Relaxed crystal structures

MnFe2TcO6 (Pc), relaxed in r2SCAN+U:
{"group": "Pn", "cell": {"a": 8.916, "b": 5.172, "c": 5.552, "beta": 123.53}, "sites": [["Mn", "2a", 0.364, -0.0058, 0.09], ["Fe", "2a", 0.8641, 0.5064, 0.0415], ["Tc", "2a", 0.1557, 0.0026, 0.4479], ["Fe", "2a", 0.6517, 0.498, 0.4097], ["O", "2a", 0.2477, 0.3132, 0.7176], ["O", "2a", 0.4088, 0.8464, 0.7157], ["O", "2a", 0.108, 0.8413, 0.7307], ["O", "2a", 0.7388, 0.7953, 0.7379], ["O", "2a", 0.9068, 0.3791, 0.7357], ["O", "2a", 0.6001, 0.3283, 0.7332]]}

MnFe2TcO6 (Pc), relaxed in r2SCAN+U:
{"group": "Pn", "cell": {"a": 8.912, "b": 5.207, "c": 5.633, "beta": 124.14}, "sites": [["Fe", "2a", 0.358, -0.006, 0.072], ["Fe", "2a", 0.8682, 0.5026, 0.0315], ["Tc", "2a", 0.1651, 0.0005, 0.4502], ["Mn", "2a", 0.6508, 0.5016, 0.3892], ["O", "2a", 0.2742, 0.2931, 0.728], ["O", "2a", 0.4157, 0.8382, 0.7305], ["O", "2a", 0.1066, 0.8809, 0.7331], ["O", "2a", 0.7625, 0.8193, 0.7498], ["O", "2a", 0.9016, 0.3431, 0.7373], ["O", "2a", 0.6053, 0.3394, 0.7557]]}

MnFe2TcO6 (Pc), relaxed in r2SCAN+U:
{"group": "Pc", "cell": {"a": 8.994, "b": 5.124, "c": 5.471, "beta": 122.49}, "sites": [["Mn", "2a", 0.364, 0.2517, 0.09], ["Fe", "2a", 0.8374, 0.7499, 0.0534], ["Tc", "2a", 0.1378, 0.2527, 0.4501], ["Fe", "2a", 0.634, 0.75, 0.4219], ["O", "2a", 0.2199, 0.5564, 0.7304], ["O", "2a", 0.3893, 0.1262, 0.7245], ["O", "2a", 0.0718, 0.0785, 0.7168], ["O", "2a", 0.7327, 0.0533, 0.7301], ["O", "2a", 0.8977, 0.5966, 0.7448], ["O", "2a", 0.6048, 0.5879, 0.7447]]}
